Relaxed surfaces of Nb3Hf2C2 (I4/mmm)

Miller indices refer to the conventional cell with roughly a = 3.3 Å, c = 20.2 Å. A slab's termination, or an adsorbate's site, needn't be the most stable one. Unless it was free, the lattice is the bulk crystal's, which may come from another functional.

A (001) slab with Hf2Nb3 beyond the crystal's formula (C2Hf4Nb6), relaxed in r2SCAN:
12
Lattice="3.3154 0 0 0 3.3154 0 0 0 32.227" pbc="T T F"
Hf 0 0 7.961
Nb 1.658 1.658 9.65
Nb 0 0 11.252
Nb 1.658 1.658 12.837
Hf 0 0 15.007
C 1.658 1.658 14.967
Hf 1.658 1.658 17.22
C 0 0 17.26
Nb 0 0 19.39
Nb 1.658 1.658 20.975
Nb 0 0 22.577
Hf 1.658 1.658 24.266

A (001) slab with C2Hf4 beyond the crystal's formula (C6Hf8Nb6), relaxed in r2SCAN:
20
Lattice="3.3154 0 0 0 6.6308 0 0 0 27.0227" pbc="T T F"
C 0 0 7.491
Hf 1.658 1.535 7.636
Hf 1.658 5.096 7.636
C 1.658 1.655 9.786
Hf 0 3.315 9.788
C 1.658 4.976 9.786
Hf 0 0 9.853
Nb 1.658 1.677 11.958
Nb 1.658 4.953 11.958
Nb 0 0 13.511
Nb 0 3.315 13.511
Nb 1.658 1.677 15.065
Nb 1.658 4.953 15.065
Hf 0 0 17.17
C 1.658 1.655 17.236
Hf 0 3.315 17.235
C 1.658 4.976 17.236
Hf 1.658 1.535 19.387
Hf 1.658 5.096 19.387
C 0 0 19.532

A (001) slab with Nb3 beyond the crystal's formula (C2Hf2Nb6), relaxed in r2SCAN:
10
Lattice="3.3154 0 0 0 3.3154 0 0 0 27.8306" pbc="T T F"
Nb 0 0 7.618
Nb 1.658 1.658 9.052
Nb 0 0 10.613
C 0 0 12.765
Hf 1.658 1.658 12.81
Hf 0 0 15.021
C 1.658 1.658 15.065
Nb 1.658 1.658 17.218
Nb 0 0 18.779
Nb 1.658 1.658 20.212

A (001) slab with C2Hf2 beyond the crystal's formula (C4Hf4Nb3), relaxed in r2SCAN:
11
Lattice="3.3154 0 0 0 3.3154 0 0 0 27.0227" pbc="T T F"
C 0 0 7.515
Hf 1.658 1.658 7.578
Hf 0 0 9.779
C 1.658 1.658 9.802
Nb 1.658 1.658 11.977
Nb 0 0 13.511
Nb 1.658 1.658 15.046
Hf 0 0 17.244
C 1.658 1.658 17.221
Hf 1.658 1.658 19.444
C 0 0 19.507
